Relaxed structures: Fm-3m KCl(100) on I23 Bi12GeO20(100)

5 cells of KCl(100) on 1 of Bi12GeO20(100), with [031] along [001]; the film is strained by +2.5% and +2.5% in the plane and −0.4% along its normal. The learned potential PET-MAD placed the film on the substrate, for up to three pairs of terminations. DFT then relaxed up to 6 Å on each side of the interface, with the rest of the substrate held and the rest of the film rigid, and the same atoms of each slab alone.

The interface (48 Bi, 30 Cl, 4 Ge, 30 K and 80 O atoms), relaxed in r2SCAN+rVV10:
192
Lattice="10.1127 0 0 0 10.1127 0 0 0 50.4" pbc="T T F"
O 3.459 5.045 6.587
O 6.66 5.067 6.589
Bi 5 3.392 7.043
Bi 5.116 6.715 7.043
Bi 6.849 0.262 7.088
Bi 3.261 9.844 7.091
O 7.903 2.098 7.412
O 2.202 8.006 7.407
O 0.222 3.726 7.543
O 9.889 6.387 7.543
O 5.136 1.267 7.733
O 4.972 8.838 7.74
Bi 1.959 4.95 8.089
Bi 8.158 5.164 8.095
O 3.146 3.088 8.291
O 6.968 7.024 8.295
Bi 9.818 1.906 8.355
Bi 0.289 8.207 8.356
O 2.481 0.173 8.957
O 7.629 9.938 8.956
O 5.867 3.922 9.055
O 4.243 6.187 9.053
Bi 3.268 1.909 10.089
O 8.792 2.553 10.13
O 1.318 7.559 10.127
Bi 6.843 8.205 10.089
Ge 5.055 5.056 10.152
Bi 6.854 1.759 10.392
O 1.328 2.568 10.375
O 8.782 7.541 10.379
Bi 3.256 8.353 10.392
O 3.977 4.139 11.182
O 6.13 5.974 11.185
O 7.649 0.158 11.616
O 2.467 9.956 11.614
Bi 8.288 4.904 11.999
Bi 1.825 5.208 11.999
Bi 0.152 1.771 12.053
Bi 9.961 8.342 12.053
O 7.036 3.077 12.208
O 3.077 7.036 12.208
O 4.934 1.349 12.728
O 5.179 8.764 12.728
O 9.99 3.708 12.785
O 0.123 6.405 12.785
O 1.98 1.98 13.305
O 8.133 8.133 13.305
Bi 3.231 0.152 13.514
Bi 5.208 3.286 13.46
Bi 4.904 6.827 13.46
Bi 6.881 9.961 13.514
O 2.557 4.934 13.936
O 7.556 5.179 13.936
O 9.09 1.023 14.262
O 1.023 9.09 14.262
Bi 1.771 3.231 15.132
Bi 8.342 6.881 15.132
O 6.405 2.5 15.162
O 3.708 7.613 15.162
Ge 0 0 15.285
O 3.708 2.5 15.407
Bi 8.342 3.231 15.437
Bi 1.771 6.881 15.437
O 6.405 7.613 15.407
O 1.023 1.023 16.308
O 9.09 9.09 16.308
O 7.556 4.934 16.633
O 2.557 5.179 16.633
Bi 6.881 0.152 17.055
Bi 4.904 3.286 17.11
Bi 5.208 6.827 17.11
Bi 3.231 9.961 17.055
O 8.133 1.98 17.264
O 1.98 8.133 17.264
O 5.179 1.349 17.841
O 0.123 3.708 17.784
O 9.99 6.405 17.784
O 4.934 8.764 17.841
O 3.077 3.077 18.361
O 7.036 7.036 18.361
Bi 9.961 1.771 18.516
Bi 0.152 8.342 18.516
Bi 1.825 4.904 18.57
Bi 8.288 5.208 18.57
O 2.5 0.123 18.992
O 7.613 9.99 18.992
O 6.079 4.033 19.318
O 4.033 6.079 19.318
Bi 3.286 1.825 20.189
O 8.764 2.557 20.218
O 1.349 7.556 20.218
Bi 6.827 8.288 20.189
Ge 5.056 5.056 20.341
Bi 6.827 1.825 20.493
O 1.349 2.557 20.464
O 8.764 7.556 20.464
Bi 3.286 8.288 20.493
O 3.971 4.077 21.345
O 6.141 6.036 21.345
O 7.587 0.149 21.733
O 2.527 9.964 21.733
Bi 0.165 1.729 22.136
Bi 8.125 4.948 22.091
Bi 1.987 5.165 22.09
Bi 9.947 8.385 22.136
O 6.928 3.202 22.185
O 3.185 6.91 22.183
O 4.994 1.33 22.881
O 5.12 8.783 22.877
O 9.675 3.55 23.054
O 0.441 6.566 23.057
O 1.984 2.044 23.349
O 8.129 8.07 23.349
Bi 3.3 0.152 23.691
Bi 4.911 6.874 23.749
Bi 6.813 9.961 23.691
Bi 5.203 3.238 23.755
O 2.49 4.997 24.126
O 7.624 5.117 24.127
O 9.235 1.167 24.303
O 0.877 8.948 24.306
O 6.722 2.453 25.041
O 3.392 7.664 25.034
Bi 8.614 3.234 25.051
Bi 1.501 6.881 25.051
Ge 0 0.002 25.347
Bi 1.968 2.95 25.325
Bi 8.144 7.168 25.327
O 3.9 2.324 25.36
O 6.211 7.79 25.356
O 1.272 0.919 26.088
O 8.834 9.202 26.083
K 5.757 2.855 27.677
K 4.375 7.299 27.662
Cl 8.935 2.232 28.137
Cl 2.892 4.162 28.062
Cl 7.232 5.991 28.074
Cl 1.184 7.926 28.136
Cl 5.082 0.015 28.415
K 2.158 0.817 28.447
K 0.007 5.078 28.48
K 8.011 9.329 28.46
Cl 6.037 3.059 31.278
K 3.081 4.111 31.315
K 7.043 6.061 31.318
Cl 4.085 7.112 31.282
K 5.067 0.027 31.425
Cl 1.969 1.072 31.419
K 9.034 2.081 31.352
Cl 0.005 5.086 31.427
K 1.093 8.09 31.354
Cl 8.159 9.098 31.43
Cl 5.061 0.032 34.465
K 2.027 1.043 34.465
Cl 9.106 2.054 34.465
K 6.072 3.066 34.465
Cl 3.039 4.077 34.465
K 0.005 5.088 34.465
Cl 7.084 6.1 34.465
K 4.05 7.111 34.465
Cl 1.016 8.122 34.465
K 8.095 9.133 34.465
K 5.061 0.032 37.572
Cl 2.027 1.043 37.572
K 9.106 2.054 37.572
Cl 6.072 3.066 37.572
K 3.039 4.077 37.572
Cl 0.005 5.088 37.572
K 7.084 6.1 37.572
Cl 4.05 7.111 37.572
K 1.016 8.122 37.572
Cl 8.095 9.133 37.572
Cl 5.056 0.028 40.682
K 2.04 1.05 40.684
Cl 9.101 2.051 40.682
K 6.085 3.073 40.684
Cl 3.033 4.073 40.682
K 0.018 5.095 40.684
Cl 7.078 6.096 40.682
K 4.063 7.118 40.684
Cl 1.011 8.118 40.682
K 8.108 9.14 40.684
K 5.064 0.03 43.767
Cl 2.028 1.038 43.789
K 9.109 2.053 43.767
Cl 6.074 3.061 43.789
K 3.041 4.075 43.767
Cl 0.006 5.083 43.789
K 7.086 6.098 43.767
Cl 4.051 7.106 43.789
K 1.019 8.12 43.767
Cl 8.096 9.128 43.789

The strained slab of Fm-3m KCl(100) alone (30 Cl and 30 K atoms), relaxed in r2SCAN+rVV10:
60
Lattice="10.1127 0 0 0 10.1127 0 0 0 28.8" pbc="T T F"
Cl 0.214 0.357 6.63
Cl 4.262 2.38 6.635
Cl 8.305 4.404 6.635
Cl 2.239 6.426 6.64
Cl 6.286 8.449 6.638
K 7.294 1.372 6.663
K 1.231 3.389 6.665
K 5.28 5.412 6.666
K 9.317 7.44 6.665
K 3.255 9.452 6.675
K 0.218 0.361 9.73
Cl 7.292 1.371 9.736
K 4.259 2.387 9.734
Cl 1.223 3.395 9.737
K 8.307 4.407 9.734
Cl 5.269 5.419 9.737
K 2.236 6.425 9.736
Cl 9.313 7.439 9.74
K 6.286 8.453 9.735
Cl 3.245 9.463 9.739
Cl 0.211 0.366 12.846
K 7.29 1.378 12.846
Cl 4.256 2.389 12.846
K 1.222 3.4 12.846
Cl 8.301 4.411 12.846
K 5.267 5.423 12.846
Cl 2.233 6.434 12.846
K 9.312 7.445 12.846
Cl 6.278 8.457 12.846
K 3.244 9.468 12.846
K 0.211 0.366 15.953
Cl 7.29 1.378 15.953
K 4.256 2.389 15.953
Cl 1.222 3.4 15.953
K 8.301 4.411 15.953
Cl 5.267 5.423 15.953
K 2.233 6.434 15.953
Cl 9.312 7.445 15.953
K 6.278 8.457 15.953
Cl 3.244 9.468 15.953
Cl 0.205 0.363 19.063
K 7.302 1.385 19.065
Cl 4.25 2.385 19.063
K 1.234 3.407 19.065
Cl 8.295 4.408 19.063
K 5.279 5.43 19.065
Cl 2.228 6.431 19.063
K 9.325 7.452 19.065
Cl 6.273 8.453 19.063
K 3.257 9.475 19.065
K 0.213 0.364 22.148
K 4.258 2.387 22.148
K 8.303 4.41 22.148
K 2.236 6.432 22.148
K 6.281 8.455 22.148
Cl 7.29 1.373 22.17
Cl 1.223 3.395 22.17
Cl 5.268 5.418 22.17
Cl 9.313 7.44 22.17
Cl 3.245 9.463 22.17

The interface (48 Bi, 30 Cl, 4 Ge, 30 K and 80 O atoms), relaxed in r2SCAN+rVV10:
192
Lattice="10.1127 0 0 0 10.1127 0 0 0 51.2" pbc="T T F"
O 8.972 1.001 6.73
O 1.145 9.11 6.734
Ge 0.001 0 7.57
O 6.221 2.245 7.626
Bi 8.149 2.859 7.567
Bi 1.971 7.251 7.562
O 3.896 7.87 7.632
Bi 1.538 3.21 7.949
Bi 8.581 6.895 7.949
O 3.36 2.311 8.135
O 6.755 7.786 8.134
O 0.919 1.095 8.641
O 9.195 9.016 8.639
O 7.653 5.002 8.797
O 2.462 5.104 8.796
Bi 4.951 3.212 9.21
Bi 5.166 6.891 9.214
Bi 6.803 0.087 9.26
Bi 3.314 10.018 9.261
O 8.195 2.045 9.545
O 1.918 8.063 9.541
O 0.509 3.506 9.882
O 9.601 6.607 9.884
O 5.13 1.319 10.13
O 4.985 8.787 10.131
Bi 9.955 1.7 10.811
O 3.253 3.267 10.835
O 6.859 6.84 10.837
Bi 0.159 8.413 10.81
Bi 2.003 4.959 10.856
Bi 8.112 5.151 10.858
O 2.491 0.169 11.212
O 7.625 9.943 11.211
O 6.146 4.064 11.621
O 3.967 6.046 11.618
Bi 3.286 1.825 12.46
O 8.764 2.557 12.49
O 1.349 7.556 12.49
Bi 6.827 8.288 12.46
Ge 5.056 5.056 12.612
O 1.349 2.557 12.735
O 8.764 7.556 12.735
Bi 6.827 1.825 12.764
Bi 3.286 8.288 12.764
O 4.033 4.033 13.635
O 6.079 6.079 13.635
O 7.613 0.123 13.961
O 2.5 9.99 13.961
Bi 0.152 1.771 14.437
Bi 8.288 4.904 14.383
Bi 1.825 5.208 14.383
Bi 9.961 8.342 14.437
O 7.036 3.077 14.592
O 3.077 7.036 14.592
O 4.934 1.349 15.112
O 5.179 8.764 15.112
O 9.99 3.708 15.169
O 0.123 6.405 15.169
O 1.98 1.98 15.689
O 8.133 8.133 15.689
Bi 5.208 3.286 15.844
Bi 4.904 6.827 15.844
Bi 3.231 0.152 15.898
Bi 6.881 9.961 15.898
O 2.557 4.934 16.32
O 7.556 5.179 16.32
O 9.09 1.023 16.645
O 1.023 9.09 16.645
O 6.405 2.5 17.546
Bi 1.771 3.231 17.516
Bi 8.342 6.881 17.516
O 3.708 7.613 17.546
Ge 0 0 17.669
O 3.708 2.5 17.791
Bi 8.342 3.231 17.821
Bi 1.771 6.881 17.821
O 6.405 7.613 17.791
O 1.023 1.023 18.692
O 9.09 9.09 18.692
O 7.556 4.934 19.017
O 2.557 5.179 19.017
Bi 6.881 0.152 19.439
Bi 3.231 9.961 19.439
Bi 4.904 3.286 19.494
Bi 5.208 6.827 19.494
O 8.133 1.98 19.648
O 1.98 8.133 19.648
O 5.179 1.349 20.225
O 0.123 3.708 20.168
O 9.99 6.405 20.168
O 4.934 8.764 20.225
O 3.077 3.077 20.745
O 7.036 7.036 20.745
Bi 9.961 1.771 20.9
Bi 0.152 8.342 20.9
Bi 1.825 4.904 20.954
Bi 8.288 5.208 20.954
O 2.442 0.174 21.325
O 7.609 9.96 21.364
O 6.078 3.96 21.622
O 4.128 6.075 21.74
Bi 3.292 1.779 22.51
O 1.351 7.552 22.548
Bi 6.818 8.315 22.533
O 8.846 2.484 22.744
Ge 5.163 5.019 22.683
O 1.365 2.58 22.798
Bi 3.28 8.26 22.811
O 8.772 7.597 22.893
Bi 6.865 1.93 23.115
O 6.378 5.98 23.547
O 4.119 4.018 23.713
O 2.468 9.974 23.973
O 7.596 0.117 24.16
Bi 1.547 5.355 24.532
Bi 0.284 2.064 24.565
O 3.131 7.05 24.557
Bi 9.74 8.427 24.609
O 6.793 3.319 24.822
O 4.969 1.199 25.171
O 10.09 3.932 25.308
Bi 7.518 5.298 25.263
O 5.122 8.626 25.375
O 2.393 2.192 25.541
O 0.314 6.711 25.553
Bi 3.245 0.252 25.837
Bi 4.488 3.404 25.768
O 8.011 8.009 25.79
Bi 6.744 9.737 26.027
O 2.832 5.009 26.197
O 5.672 5.516 26.34
Bi 4.065 6.93 26.425
K 1.225 3.632 27.94
K 9.369 7.333 28.252
Cl 0.186 0.331 28.403
Cl 8.267 4.396 28.669
Cl 4.325 2.231 28.827
Cl 6.094 8.436 28.931
K 7.411 1.44 29.026
K 5.367 5.284 29.124
Cl 2.248 6.51 29.112
K 3.084 9.459 29.245
K 8.402 4.456 31.946
Cl 9.304 7.486 31.923
K 0.194 0.366 31.953
Cl 7.29 1.406 32.021
K 4.216 2.395 32.033
Cl 1.221 3.337 31.973
K 6.304 8.441 32.041
Cl 5.306 5.391 32.095
K 2.178 6.365 32.089
Cl 3.238 9.47 32.149
Cl 0.214 0.363 35.132
K 7.293 1.374 35.132
Cl 4.259 2.386 35.132
K 1.225 3.397 35.132
Cl 8.304 4.408 35.132
K 5.27 5.42 35.132
Cl 2.236 6.431 35.132
K 9.315 7.442 35.132
Cl 6.281 8.453 35.132
K 3.247 9.465 35.132
K 0.214 0.363 38.239
Cl 7.293 1.374 38.239
K 4.259 2.386 38.239
Cl 1.225 3.397 38.239
K 8.304 4.408 38.239
Cl 5.27 5.42 38.239
K 2.236 6.431 38.239
Cl 9.315 7.442 38.239
K 6.281 8.453 38.239
Cl 3.247 9.465 38.239
Cl 0.208 0.36 41.349
Cl 4.253 2.382 41.349
Cl 8.298 4.405 41.349
Cl 2.231 6.427 41.349
Cl 6.276 8.45 41.349
K 7.305 1.382 41.351
K 1.238 3.404 41.351
K 5.282 5.427 41.351
K 9.328 7.449 41.351
K 3.26 9.472 41.351
K 0.216 0.361 44.435
K 4.261 2.384 44.435
K 8.306 4.406 44.435
K 2.239 6.429 44.435
K 6.284 8.451 44.435
Cl 7.293 1.369 44.456
Cl 1.226 3.392 44.456
Cl 5.271 5.415 44.456
Cl 9.316 7.437 44.456
Cl 3.248 9.46 44.456
